Relaxed surfaces of Bi2O3 (P21/c)

Miller indices refer to the conventional cell with roughly a = 5.8 Å, b = 8.2 Å, c = 7.5 Å, beta = 113.0°. A slab's termination, or an adsorbate's site, needn't be the most stable one. Unless it was free, the lattice is the bulk crystal's, which may come from another functional.

A (010) slab (16 Bi and 24 O atoms), relaxed in r2SCAN:
40
Lattice="5.8686 0 0 -2.9269 6.9206 0 0 0 30.0262" pbc="T T F"
O -0.579 4.877 7.267
Bi -2.419 5.877 7.321
O 2.438 4.309 8.301
Bi 2.43 1.882 8.442
O 4.413 0.02 8.582
O -1.618 6.855 9.044
Bi 0.492 4.914 9.073
O 0.537 2.55 9.169
Bi 5.35 0.915 10.242
O 3.391 2.067 10.281
O 1.993 5.526 11.374
Bi 3.893 4.457 11.468
Bi 2.032 1.573 12.605
O -0.97 6.075 12.553
O -0.037 3.441 12.723
O 3.05 3.538 13.189
O 3.952 0.917 13.312
Bi 0.947 5.429 13.285
Bi -0.906 2.534 14.43
O 1.029 1.452 14.527
O -0.435 4.912 15.499
Bi -2.369 5.994 15.596
Bi 2.41 1.969 16.742
O 2.489 4.377 16.714
O 4.513 0.078 16.837
O -1.5 6.901 17.303
Bi 0.568 5.033 17.421
O 0.494 2.614 17.473
Bi 5.357 0.996 18.558
O 3.456 2.066 18.652
O 1.928 5.528 19.745
Bi 3.887 4.375 19.785
O -0.927 6.01 20.857
Bi 1.955 1.454 20.953
O -0.154 3.395 20.982
O 2.95 3.48 21.444
Bi 0.967 5.342 21.585
O 3.902 0.849 21.725
Bi -0.956 2.417 22.706
O 0.884 1.417 22.759

A (11-1) slab (24 Bi and 36 O atoms), relaxed in r2SCAN:
60
Lattice="7.5198 0 0 -2.2958 9.8387 0 0 0 26.8485" pbc="T T F"
O 1.241 6.698 7.446
Bi 3.042 7.869 7.496
Bi -0.198 9.098 7.619
O -0.496 4.103 7.812
O 2.02 9.589 8.037
O 1.608 1.203 8.231
Bi 4.897 4.653 8.19
O 5.245 8.37 8.224
Bi 6.92 1.829 8.719
O 2.622 4.249 8.827
Bi 0.764 5.34 8.982
O 4.994 2.929 9.314
O 3.062 7.598 9.675
O 0.028 8.439 9.66
Bi 2.635 2.393 9.915
O 5.497 5.756 9.894
O 0.49 2.902 10.196
Bi 5.28 8.003 10.282
O 6.65 0.381 10.534
Bi 1.905 9.259 10.521
O 3.261 3.588 11.901
Bi 5.486 4.573 11.932
Bi 2.191 5.863 12.073
O 1.823 1.052 12.199
O 1.794 8.031 12.333
Bi 7.145 1.542 12.366
O 4.438 6.328 12.529
O -0.014 5.355 12.699
O 4.83 1.129 13.186
Bi -0.673 8.564 13.29
Bi 2.969 2.219 13.558
O 4.985 9.654 13.663
O 2.309 5.428 14.149
O 5.377 4.455 14.32
O 0.502 2.752 14.516
Bi 2.671 9.241 14.482
O 0.473 9.731 14.65
Bi 0.104 4.92 14.775
Bi 4.329 6.21 14.917
O -0.965 7.195 14.948
O 5.461 0.564 16.315
Bi 0.391 1.524 16.328
Bi 4.535 2.78 16.567
O 1.806 7.881 16.653
Bi -0.339 8.39 16.933
O 4.318 5.027 16.954
O 2.268 2.344 17.189
O 6.754 3.185 17.174
O 4.821 7.854 17.534
Bi 1.532 5.443 17.866
O -0.326 6.534 18.021
Bi 2.896 8.954 18.13
O 4.57 2.413 18.624
O 0.688 9.58 18.617
Bi 4.919 6.13 18.658
O 0.276 1.194 18.811
O 2.792 6.68 19.037
Bi 2.494 1.685 19.229
Bi 6.773 2.914 19.353
O 1.055 4.085 19.402

A (10-1) slab (16 Bi and 24 O atoms), relaxed in r2SCAN:
40
Lattice="7.5198 0 0 0 8.2238 0 0 0 25.4153" pbc="T T F"
O 6.968 3.846 7.312
Bi 4.819 4.57 7.417
Bi 0.508 5.448 8.052
O 2.579 4.683 8.195
O 5.673 6.237 8.367
O 4.864 3.517 9.199
O 1.633 1.838 9.481
Bi 6.92 2.383 9.482
O 0.385 4.365 9.867
Bi 2.205 8.057 9.983
O 4.451 0.322 10.092
Bi 2.744 3.745 10.117
Bi 5.439 6.762 10.537
O 0.027 7.795 10.822
O 3.258 5.875 11.007
O 6.705 2.465 11.654
O 2.425 0.352 12.031
Bi 4.273 1.568 12.239
Bi 7.101 4.445 12.592
O 1.774 3.965 12.685
O 5.43 8.077 12.73
Bi 0.103 0.333 12.823
Bi 2.93 5.68 13.176
O 4.779 4.464 13.384
O 0.498 6.577 13.761
O 3.946 1.763 14.409
O 7.177 3.683 14.593
Bi 1.765 2.65 14.879
O 2.753 4.434 15.323
Bi 4.459 7.857 15.298
Bi 4.998 3.945 15.432
O 6.819 0.253 15.548
O 5.571 5.95 15.934
Bi 0.283 6.495 15.933
O 2.34 7.629 16.216
O 1.531 2.125 17.048
O 4.624 0.572 17.22
Bi 6.696 1.336 17.363
Bi 2.384 0.458 17.998
O 0.236 7.958 18.103

A (21-3) slab (40 Bi and 60 O atoms), relaxed in r2SCAN:
100
Lattice="11.1435 0 0 -0.5547 13.8867 0 0 0 25.8679" pbc="T T F"
Bi 7.085 3.742 6.793
O 8.31 2.212 7.467
O 9.561 10.073 7.515
O 6.969 12.015 7.529
O 7.775 5.426 7.824
O 5.323 3.657 7.901
Bi 5.875 6.657 8.15
Bi 8.909 11.915 8.172
Bi 6.563 0.066 8.372
O 6.964 8.405 8.483
Bi 9.045 8.73 9.068
Bi 5.78 10.457 9.121
Bi 9.502 2.191 9.256
O 4.212 7.715 9.416
O 8.289 0.308 9.59
O 2.602 3.314 9.619
Bi 2.158 8.676 9.597
O 10.568 4.276 9.677
O 2.759 10.646 9.705
O 8.039 10.628 9.696
O 5.248 1.27 9.785
O 5.473 12.512 9.821
Bi 4.726 3.365 9.929
O 7.947 3.4 9.94
Bi 8.69 5.367 10.129
O 6.188 5.957 10.1
Bi 0.815 11.848 10.21
Bi 1.387 5.045 10.334
O 0.001 9.256 10.321
O 1.916 13.623 10.459
Bi 1.555 1.714 11.186
O 5.667 9.751 11.184
Bi 4.878 7.272 11.383
Bi 4.026 13.845 11.376
O 10.203 12.751 11.483
O 3.549 5.588 11.643
O 8.678 8.448 11.611
O 2.821 8.595 11.632
O -0.025 6.443 11.82
Bi 7.989 13.536 11.778
O 9.239 1.656 11.885
O 3.546 1.851 11.933
O 1.211 3.893 12.07
O 1.332 11.176 12.153
O 8.519 4.786 12.287
Bi 10.695 8.591 12.296
Bi 3.535 10.598 12.251
Bi 7.279 2.929 12.39
Bi 7.49 10.237 12.439
O 6.534 0.504 12.628
O 1.084 0.947 13.24
Bi 10.717 5.101 13.429
Bi -0.215 12.408 13.478
Bi 3.528 4.74 13.617
Bi 7.512 6.747 13.572
O 9.689 10.551 13.581
O 5.732 4.162 13.715
O 5.852 11.445 13.798
O 3.518 13.487 13.935
O 7.088 8.895 14.048
O 8.968 13.682 13.983
Bi 10.218 1.802 14.09
O 4.243 6.742 14.236
O 3.515 9.75 14.225
O 9.529 6.89 14.256
O 8.004 2.587 14.385
Bi 3.038 1.492 14.492
Bi 2.186 8.066 14.485
O 1.396 5.587 14.684
Bi 5.509 13.624 14.682
O 5.148 1.715 15.409
O 7.063 6.082 15.547
Bi 5.676 10.293 15.534
Bi 6.248 3.49 15.658
Bi 9.517 9.97 15.739
O 0.876 9.38 15.768
O 10.26 11.938 15.928
Bi 2.338 11.973 15.939
O 1.59 2.826 16.047
O 2.371 0.181 16.083
O 4.305 4.692 16.163
O 10.169 4.71 16.172
O 7.639 11.062 16.191
O 4.462 12.024 16.249
O 10.473 1.143 16.278
Bi 4.905 6.662 16.271
O 2.852 7.623 16.452
Bi 8.705 13.147 16.612
Bi 1.283 4.881 16.747
Bi 9.162 6.608 16.8
O 0.099 6.933 17.385
Bi 1.056 1.386 17.496
Bi 9.298 3.423 17.696
Bi 1.189 8.681 17.718
O 10.432 9.912 18.044
O 1.741 11.681 17.967
O 0.095 3.322 18.339
O 8.646 5.264 18.353
O 9.897 13.126 18.4
Bi -0.021 11.596 19.075
